Relaxed structures: R-3m Sb(0001) on Ia-3 La2O3(110)

11 cells of Sb(0001) on 2 of La2O3(110), with [41-50] along [001]; the film is strained by +4.2% and −2.3% in the plane and −1.3% along its normal. The learned potential PET-MAD placed the film on the substrate, for up to three pairs of terminations. DFT then relaxed up to 6 Å on each side of the interface, with the rest of the substrate held and the rest of the film rigid, and the same atoms of each slab alone.

The interface (La80O120Sb88), relaxed in r2SCAN+rVV10:
288
Lattice="6.5441 9.2548 0 -13.0883 9.2548 0 0 0 48" pbc="T T F"
O 0.89 4.561 7.025
O -2.382 13.815 7.025
La -8.377 9.527 7.082
La 1.439 9.527 7.082
O -8.988 11.761 7.094
O 0.828 11.761 7.094
O -2.701 6.402 7.226
O -5.974 15.656 7.226
La 1.665 2.4 7.313
La -4.869 6.988 7.287
O -7.165 7.501 7.305
O 2.652 7.501 7.305
La -1.607 11.655 7.313
La -8.14 16.243 7.287
La -1.365 4.477 7.472
La -4.638 13.732 7.472
O -0.659 2.122 7.563
O -10.521 9.3 7.637
O -0.705 9.3 7.637
O -3.931 11.377 7.563
La -8 5.77 8.802
La 1.816 5.771 8.802
O -5.491 5.663 9.009
O -4.188 8.332 8.969
O 5.628 8.331 8.969
O -8.764 14.918 9.009
La -1.796 7.83 9.092
O -7.461 10.192 9.055
O 2.355 10.192 9.055
La -5.069 17.084 9.092
La -8.335 12.527 9.189
La 1.481 12.527 9.189
O 2.262 3.368 9.333
O -2.686 3.611 9.284
O -0.551 5.779 9.286
O -1.01 12.623 9.333
O -5.958 12.866 9.284
O -3.823 15.034 9.286
La -1.785 1.32 9.4
La -5.057 10.575 9.4
O -7.58 6.903 10.949
O 2.236 6.903 10.949
O -10.604 9.168 10.884
O -0.788 9.168 10.884
La -5.093 7.082 10.981
La 4.723 7.082 10.981
O -0.532 2.456 11.107
O -3.804 11.711 11.107
La -1.616 4.638 11.186
O -2.722 6.813 11.237
La -8.191 9.261 11.186
La 1.626 9.261 11.186
La -4.888 13.893 11.186
O -5.994 16.067 11.237
La -11.262 11.44 11.397
La -1.446 11.44 11.397
O -8.776 11.613 11.396
O 1.04 11.613 11.396
O -5.745 9.308 11.479
O 4.071 9.308 11.479
La -11.266 7.966 12.938
La -1.45 7.966 12.938
O -2.721 3.458 13.009
O -5.503 5.945 13.023
O -5.993 12.713 13.009
O -8.775 15.2 13.023
O -0.551 5.642 13.098
O -3.823 14.896 13.098
La -1.45 1.42 13.166
O 2.231 3.675 13.234
La -7.994 6.048 13.166
La 1.822 6.048 13.166
La -4.722 10.675 13.166
O -1.041 12.929 13.234
O -8.921 8.362 13.309
O 0.895 8.362 13.309
O -12.193 10.156 13.324
O -2.377 10.156 13.324
La -5.095 3.602 13.394
La -8.367 12.857 13.394
La -1.823 4.759 14.941
O -5.649 9.246 14.87
O 4.167 9.246 14.87
La -5.095 14.014 14.941
O -2.488 7.166 14.959
O -5.76 16.421 14.959
O -9.032 11.274 15.08
O 0.784 11.274 15.08
La 1.636 2.314 15.17
La -4.908 6.941 15.17
La 4.908 6.941 15.17
La -1.636 11.569 15.17
O -0.784 2.609 15.259
O -4.056 11.863 15.259
O -7.328 6.716 15.38
O 2.488 6.716 15.38
La -7.994 9.123 15.398
La 1.822 9.123 15.398
O -4.167 4.636 15.47
O -7.439 13.891 15.47
La -1.45 1.025 16.945
La -4.722 10.28 16.945
O 2.377 3.726 17.016
O -0.895 5.52 17.031
O -0.895 12.981 17.016
O -4.167 14.775 17.031
O -12.047 10.208 17.106
O -2.231 10.208 17.106
La -1.822 7.834 17.174
O -9.265 8.241 17.241
O 0.551 8.241 17.241
La -8.367 12.462 17.174
La 1.45 12.462 17.174
La -5.095 17.089 17.174
O -4.313 7.937 17.316
O 5.503 7.937 17.316
O -7.095 10.424 17.331
O 2.721 10.424 17.331
La -8.367 5.916 17.402
La 1.45 5.916 17.402
La 1.45 2.446 18.949
O -4.056 4.558 18.877
La -1.822 11.7 18.949
O -7.328 13.812 18.877
O -1.041 2.271 18.967
O -4.313 11.525 18.967
O -7.095 7.071 19.088
O 2.721 7.071 19.088
La -1.636 4.627 19.177
La -8.18 9.255 19.177
La 1.636 9.255 19.177
La -4.908 13.882 19.177
O -9.265 11.438 19.267
O 0.551 11.438 19.267
La -4.722 6.809 19.406
O -2.231 6.984 19.388
La -7.994 16.064 19.406
O -5.503 16.239 19.388
O 0.784 4.697 19.477
O -2.488 13.952 19.477
La -4.741 3.363 20.961
O -9.291 8.073 21.019
O 0.548 8.075 21.006
O -2.216 10.537 21.027
La -7.987 12.601 20.951
O -7.083 10.254 21.106
O 2.734 10.284 21.07
O -12.077 10.58 21.065
La -1.464 1.431 21.196
La -7.977 6.046 21.174
La 1.824 6.042 21.181
O -4.278 8.305 21.227
O 5.496 8.333 21.221
La -4.726 10.684 21.187
O -5.641 5.553 21.306
O -5.633 13.016 21.321
O -8.937 14.795 21.325
O -2.367 3.787 21.382
La -1.826 8.227 21.381
La -5.121 17.495 21.391
La 1.497 9.383 22.921
O -9.113 11.739 22.881
O 0.783 11.76 22.949
O -2.261 13.858 22.918
O 0.792 4.673 22.975
La -8.366 9.347 22.958
O -5.77 15.961 23.135
O -2.424 6.697 23.206
La -4.936 6.988 23.228
La 4.867 6.98 23.238
La -1.626 11.565 23.191
La 1.604 2.288 23.25
O -7.32 7.209 23.284
O 2.432 7.217 23.286
O -4.046 11.4 23.393
La -4.691 13.809 23.441
O -0.865 2.161 23.484
La -1.485 4.499 23.453
O -10.738 9.244 23.573
O -0.857 9.237 23.553
O -5.424 5.282 24.698
O 2.696 10.357 24.673
O -4.022 8.621 24.8
O -7.265 10.235 24.805
O -8.913 14.684 24.791
La 1.881 5.553 24.947
O 5.781 8.526 24.853
La -1.382 14.803 24.916
La -8.373 12.467 25.014
O -6.053 12.827 24.995
La -1.922 8 25.087
O -3.66 15.298 25.107
La -5.081 17.051 25.098
O 2.273 3.339 25.209
La 1.361 12.383 25.175
O -0.94 12.507 25.219
La -5.175 10.664 25.293
La 4.752 10.45 25.393
O -0.747 5.849 25.593
O -2.493 3.634 25.684
Sb -2.103 5.117 26.935
Sb 0.583 1.973 28.028
Sb -4.319 13.11 28.108
Sb -9.631 8.071 28.197
Sb -1.393 9.809 28.23
Sb -7.364 16.438 28.155
Sb 1.681 6.396 28.283
Sb -5.541 8.908 28.299
Sb 2.71 10.549 28.324
Sb -0.132 13.966 28.275
Sb -8.472 12.251 28.399
Sb -0.281 4.467 29.211
Sb -4.186 3.89 29.548
Sb -3.177 8.028 29.59
Sb 5.202 9.69 29.644
Sb -4.961 15.612 29.61
Sb -2.015 12.314 29.689
Sb -7.314 7.178 29.764
Sb 0.902 8.823 29.771
Sb -10.274 10.472 29.75
Sb -6.069 11.445 29.758
Sb -9.097 14.772 29.794
Sb -2.008 2.87 31.939
Sb 2.16 3.709 31.938
Sb -3.731 10.327 31.861
Sb 0.429 11.317 31.901
Sb -4.965 6.232 31.952
Sb -0.82 7.097 31.96
Sb 3.366 7.921 31.959
Sb -12.111 8.752 31.956
Sb -7.935 9.598 31.96
Sb -6.721 13.8 31.966
Sb -2.6 14.632 31.958
Sb 0.365 1.992 33.431
Sb -2.61 5.357 33.431
Sb 1.555 6.199 33.431
Sb -9.749 7.881 33.431
Sb -5.584 8.723 33.431
Sb -1.42 9.564 33.431
Sb 2.744 10.405 33.431
Sb -8.559 12.088 33.431
Sb -4.394 12.93 33.431
Sb -0.23 13.771 33.431
Sb -7.369 16.295 33.431
Sb -4.381 3.693 35.66
Sb -0.217 4.534 35.66
Sb -7.356 7.058 35.66
Sb -3.191 7.9 35.66
Sb 0.973 8.741 35.66
Sb 5.138 9.582 35.66
Sb -10.33 10.424 35.66
Sb -6.166 11.265 35.66
Sb -2.001 12.107 35.66
Sb -9.14 14.63 35.66
Sb -4.976 15.472 35.66
Sb -2.017 2.809 37.13
Sb 2.148 3.65 37.13
Sb -4.991 6.174 37.13
Sb -0.827 7.015 37.13
Sb 3.337 7.857 37.13
Sb -12.13 8.698 37.13
Sb -7.966 9.539 37.13
Sb -3.802 10.381 37.13
Sb 0.363 11.222 37.13
Sb -6.776 13.746 37.13
Sb -2.612 14.587 37.13
Sb 0.333 1.879 39.445
Sb -2.641 5.245 39.445
Sb 1.523 6.086 39.445
Sb -9.78 7.769 39.445
Sb -5.616 8.61 39.445
Sb -1.452 9.451 39.445
Sb 2.713 10.293 39.445
Sb -8.591 11.976 39.445
Sb -4.426 12.817 39.445
Sb -0.262 13.658 39.445
Sb -7.401 16.182 39.445
Sb -4.441 3.525 40.923
Sb -0.277 4.367 40.923
Sb -7.416 6.891 40.923
Sb -3.251 7.732 40.923
Sb 0.913 8.573 40.923
Sb 5.078 9.415 40.923
Sb -10.39 10.256 40.923
Sb -6.226 11.097 40.923
Sb -2.061 11.939 40.923
Sb -9.2 14.463 40.923
Sb -5.036 15.304 40.923

The strained slab of R-3m Sb(0001) alone (Sb88), relaxed in r2SCAN+rVV10:
88
Lattice="6.5441 9.2548 0 -13.0883 9.2548 0 0 0 25.92" pbc="T T F"
Sb 0.415 2.216 6.554
Sb -2.56 5.582 6.554
Sb 1.605 6.423 6.554
Sb -9.699 8.105 6.554
Sb -5.534 8.947 6.554
Sb -1.37 9.788 6.554
Sb 2.794 10.63 6.554
Sb -8.509 12.312 6.554
Sb -4.345 13.154 6.554
Sb -0.18 13.995 6.554
Sb -7.319 16.519 6.554
Sb -4.363 3.867 8.056
Sb -0.199 4.708 8.056
Sb -7.338 7.232 8.056
Sb -3.173 8.073 8.056
Sb 0.991 8.915 8.056
Sb 5.155 9.756 8.056
Sb -10.312 10.597 8.056
Sb -6.148 11.439 8.056
Sb -1.984 12.28 8.056
Sb -9.123 14.804 8.056
Sb -4.958 15.645 8.056
Sb -2 2.927 10.365
Sb 2.165 3.769 10.365
Sb -4.974 6.293 10.365
Sb -0.81 7.134 10.365
Sb 3.354 7.976 10.365
Sb -12.114 8.817 10.365
Sb -7.949 9.658 10.365
Sb -3.785 10.5 10.365
Sb 0.38 11.341 10.365
Sb -6.759 13.865 10.365
Sb -2.595 14.706 10.365
Sb 0.358 2.049 11.848
Sb -2.617 5.414 11.848
Sb 1.548 6.255 11.848
Sb -9.756 7.938 11.848
Sb -5.591 8.78 11.848
Sb -1.427 9.621 11.848
Sb 2.738 10.462 11.848
Sb -8.566 12.145 11.848
Sb -4.401 12.986 11.848
Sb -0.237 13.828 11.848
Sb -7.376 16.352 11.848
Sb -4.388 3.75 14.077
Sb -0.224 4.591 14.077
Sb -7.363 7.115 14.077
Sb -3.198 7.957 14.077
Sb 0.966 8.798 14.077
Sb 5.131 9.639 14.077
Sb -10.337 10.481 14.077
Sb -6.173 11.322 14.077
Sb -2.008 12.163 14.077
Sb -9.147 14.687 14.077
Sb -4.983 15.529 14.077
Sb -2.024 2.865 15.547
Sb 2.141 3.707 15.547
Sb -4.998 6.231 15.547
Sb -0.834 7.072 15.547
Sb 3.33 7.913 15.547
Sb -12.137 8.755 15.547
Sb -7.973 9.596 15.547
Sb -3.809 10.438 15.547
Sb 0.356 11.279 15.547
Sb -6.783 13.803 15.547
Sb -2.619 14.644 15.547
Sb 0.326 1.936 17.862
Sb -2.648 5.302 17.862
Sb 1.516 6.143 17.862
Sb -9.787 7.826 17.862
Sb -5.623 8.667 17.862
Sb -1.458 9.508 17.862
Sb 2.706 10.35 17.862
Sb -8.597 12.032 17.862
Sb -4.433 12.874 17.862
Sb -0.269 13.715 17.862
Sb -7.408 16.239 17.862
Sb -4.448 3.582 19.341
Sb -0.284 4.423 19.341
Sb -7.423 6.947 19.341
Sb -3.258 7.789 19.341
Sb 0.906 8.63 19.341
Sb 5.071 9.472 19.341
Sb -10.397 10.313 19.341
Sb -6.233 11.154 19.341
Sb -2.068 11.995 19.341
Sb -9.207 14.52 19.341
Sb -5.043 15.361 19.341

The interface (La80O120Sb88), relaxed in r2SCAN+rVV10:
288
Lattice="6.5441 9.2548 0 -13.0883 9.2548 0 0 0 48" pbc="T T F"
La 1.867 5.608 7.043
La -1.405 14.863 7.043
O -3.95 8.563 7.139
O 5.866 8.563 7.139
O -7.515 10.188 7.093
O 2.301 10.188 7.093
O -5.606 5.542 7.226
O -8.879 14.797 7.226
O -0.43 5.976 7.333
La -1.835 7.83 7.25
La -8.379 12.456 7.283
La 1.437 12.456 7.283
O -3.702 15.231 7.333
La -5.107 17.085 7.25
O 2.182 3.456 7.446
La -5.23 10.528 7.445
La 4.586 10.528 7.445
O -1.09 12.711 7.446
O -2.876 3.511 7.54
O -6.148 12.766 7.54
La -5.065 7.072 8.841
La 4.751 7.072 8.841
O -10.645 9.176 8.758
O -0.828 9.176 8.758
O -7.581 6.875 8.923
O 2.235 6.875 8.923
O -0.577 2.401 9.068
La -1.573 4.601 9.063
La -8.212 9.248 9.114
La 1.604 9.248 9.114
O -3.849 11.656 9.068
La -4.845 13.856 9.063
O -2.661 6.83 9.164
O -5.933 16.084 9.164
O -5.814 9.372 9.411
O 4.002 9.372 9.411
La -11.321 11.447 9.376
La -1.505 11.446 9.376
O -8.82 11.604 9.396
O 0.996 11.604 9.396
O -2.71 3.474 10.987
O -5.479 5.976 10.976
La -1.453 7.955 10.954
O -5.982 12.729 10.987
O -8.751 15.23 10.976
La -4.725 17.21 10.954
O -0.543 5.659 11.097
O -3.815 14.914 11.097
La -1.475 1.429 11.152
O 2.224 3.686 11.225
La -7.994 6.041 11.153
La 1.822 6.041 11.153
La -4.747 10.683 11.152
O -1.048 12.94 11.225
O -8.95 8.359 11.289
O 0.866 8.359 11.289
O -12.203 10.138 11.304
O -2.386 10.138 11.304
La -5.077 3.617 11.361
La -8.349 12.872 11.361
O -5.649 9.246 12.833
O 4.167 9.246 12.833
La -1.823 4.759 12.905
O -2.488 7.166 12.923
La -5.095 14.014 12.905
O -5.76 16.421 12.923
O -9.032 11.274 13.044
O 0.784 11.274 13.044
La 1.636 2.314 13.134
La -4.908 6.941 13.134
La 4.908 6.941 13.134
La -1.636 11.569 13.134
O -0.784 2.609 13.223
O -4.056 11.863 13.223
O -7.328 6.716 13.344
O 2.488 6.716 13.344
O -4.167 4.636 13.434
La -7.994 9.123 13.362
La 1.822 9.123 13.362
O -7.439 13.891 13.434
La -1.45 1.025 14.909
La -4.722 10.28 14.909
O 2.377 3.726 14.98
O -0.895 5.52 14.995
O -0.895 12.981 14.98
O -4.167 14.775 14.995
La -1.822 7.834 15.137
O -12.047 10.208 15.069
O -2.231 10.208 15.069
La -8.367 12.462 15.137
La 1.45 12.462 15.137
La -5.095 17.089 15.137
O -9.265 8.241 15.205
O 0.551 8.241 15.205
O -4.313 7.937 15.28
O 5.503 7.937 15.28
O -7.095 10.424 15.295
O 2.721 10.424 15.295
La -8.367 5.916 15.366
La 1.45 5.916 15.366
O -4.056 4.558 16.841
O -7.328 13.812 16.841
O -1.041 2.271 16.93
La 1.45 2.446 16.913
O -4.313 11.525 16.93
La -1.822 11.7 16.913
La -1.636 4.627 17.141
O -7.095 7.071 17.052
O 2.721 7.071 17.052
La -8.18 9.255 17.141
La 1.636 9.255 17.141
La -4.908 13.882 17.141
O -9.265 11.438 17.231
O 0.551 11.438 17.231
O 0.784 4.697 17.441
La -4.722 6.809 17.369
O -2.231 6.984 17.352
O -2.488 13.952 17.441
La -7.994 16.064 17.369
O -5.503 16.239 17.352
La -4.722 3.339 18.916
La -7.994 12.594 18.916
O -9.265 8.085 18.987
O 0.551 8.085 18.987
O -12.047 10.572 19.002
O -2.231 10.572 19.002
La -1.45 1.42 19.145
La -7.994 6.048 19.145
La 1.822 6.048 19.145
O -7.095 10.269 19.077
O 2.721 10.269 19.077
La -4.722 10.675 19.145
O -4.314 8.302 19.213
O 5.503 8.302 19.213
O -2.377 3.735 19.288
O -5.649 5.528 19.302
O -5.649 12.99 19.288
O -8.921 14.783 19.302
La -11.639 8.23 19.373
La -1.822 8.23 19.373
O 0.855 4.643 20.848
O -2.398 13.862 20.833
La -8.375 9.395 20.918
La 1.443 9.39 20.93
O -9.056 11.821 20.932
O 0.798 11.771 20.933
O -2.474 6.649 21.095
La 4.902 6.94 21.14
La -11.438 11.568 21.128
O -5.78 15.892 21.076
La -4.913 6.978 21.154
O 2.499 7.244 21.193
O -7.331 7.255 21.206
La -1.637 11.552 21.163
O -0.801 2.079 21.394
La -1.444 4.526 21.369
O -0.894 9.246 21.431
O -10.747 9.264 21.437
O -4.055 11.344 21.35
La -4.711 13.727 21.37
La -7.971 5.674 22.919
La 1.832 5.722 22.926
O -7.41 10.213 22.947
O -5.497 5.616 23.04
O -4.169 8.359 23.034
O 2.476 10.168 23.048
O 5.561 8.361 23.093
La 1.494 12.534 23.14
O -8.814 14.858 23.084
La -1.845 7.878 23.235
La -8.33 12.496 23.159
La -5.129 17.036 23.217
O 2.136 3.307 23.302
O -2.591 3.625 23.329
O -0.965 12.572 23.281
O -5.945 12.889 23.309
O -3.825 15.018 23.342
La -1.794 1.316 23.381
O -0.55 5.787 23.404
La -5.021 10.567 23.494
O 2.328 7.25 24.6
O -7.549 7.038 24.705
O -10.625 9.269 24.679
O -0.743 9.43 24.659
O -3.579 11.896 24.842
La 4.689 7.088 24.903
La -5.171 7.153 24.91
O -2.875 6.561 25.032
La -8.144 9.263 24.99
O -6.202 15.706 24.957
La -1.657 4.778 25.108
La 1.579 9.364 25.125
La -4.83 13.882 25.072
La -11.144 11.339 25.215
O -8.897 11.571 25.18
O 1.041 11.67 25.194
O -5.836 9.308 25.304
La -1.326 11.522 25.301
O -0.616 2.375 25.397
O 4.165 9.478 25.695
Sb -1.809 1.677 26.934
Sb -3.747 9.674 28.033
Sb -5.457 17.098 27.964
Sb -4.958 5.48 28.122
Sb -6.796 13.004 28.122
Sb -2.554 13.911 28.141
Sb -0.763 6.41 28.213
Sb 3.309 7.049 28.255
Sb -7.938 8.818 28.335
Sb 0.411 10.433 28.321
Sb -10.891 12.254 28.383
Sb 0.173 1.071 29.18
Sb -2.596 4.59 29.444
Sb 2.932 9.628 29.529
Sb -5.509 7.988 29.634
Sb -4.386 12.156 29.554
Sb -0.185 13.019 29.638
Sb -7.308 15.508 29.603
Sb -9.763 7.089 29.708
Sb -1.505 8.85 29.726
Sb 1.477 5.442 29.808
Sb -8.518 11.322 29.759
Sb -3.17 6.9 31.832
Sb -0.246 3.655 31.921
Sb -7.359 6.154 31.91
Sb 1.004 7.879 31.878
Sb 5.115 8.686 31.902
Sb -10.351 9.518 31.904
Sb -6.152 10.364 31.919
Sb -2.02 11.191 31.921
Sb 2.155 12.051 31.91
Sb -9.14 13.739 31.924
Sb -4.987 14.564 31.919
Sb -2.034 1.916 33.393
Sb -5.009 5.281 33.393
Sb -0.844 6.122 33.393
Sb 3.32 6.964 33.393
Sb -7.983 8.646 33.393
Sb -3.819 9.488 33.393
Sb 0.346 10.329 33.393
Sb -10.958 12.012 33.393
Sb -6.793 12.853 33.393
Sb -2.629 13.695 33.393
Sb -5.604 17.06 33.393
Sb 0.359 1.093 35.623
Sb -2.616 4.458 35.623
Sb 1.549 5.3 35.623
Sb -9.755 6.982 35.623
Sb -5.59 7.824 35.623
Sb -1.426 8.665 35.623
Sb 2.739 9.506 35.623
Sb -8.565 11.189 35.623
Sb -4.4 12.03 35.623
Sb -0.236 12.872 35.623
Sb -7.375 15.396 35.623
Sb -0.251 3.574 37.093
Sb -7.39 6.098 37.093
Sb -3.226 6.939 37.093
Sb 0.938 7.78 37.093
Sb 5.103 8.622 37.093
Sb -10.365 9.463 37.093
Sb -6.201 10.305 37.093
Sb -2.036 11.146 37.093
Sb 2.128 11.987 37.093
Sb -9.175 13.67 37.093
Sb -5.011 14.511 37.093
Sb -2.066 1.803 39.408
Sb -5.04 5.168 39.408
Sb -0.876 6.01 39.408
Sb 3.288 6.851 39.408
Sb -8.015 8.534 39.408
Sb -3.85 9.375 39.408
Sb 0.314 10.217 39.408
Sb -10.99 11.899 39.408
Sb -6.825 12.741 39.408
Sb -2.661 13.582 39.408
Sb -5.635 16.947 39.408
Sb 0.299 0.925 40.886
Sb -2.676 4.29 40.886
Sb 1.489 5.132 40.886
Sb -5.65 7.656 40.886
Sb -1.486 8.497 40.886
Sb 2.679 9.338 40.886
Sb -8.625 11.021 40.886
Sb -4.46 11.863 40.886
Sb -0.296 12.704 40.886
Sb -7.435 15.228 40.886
Sb -3.271 16.069 40.886
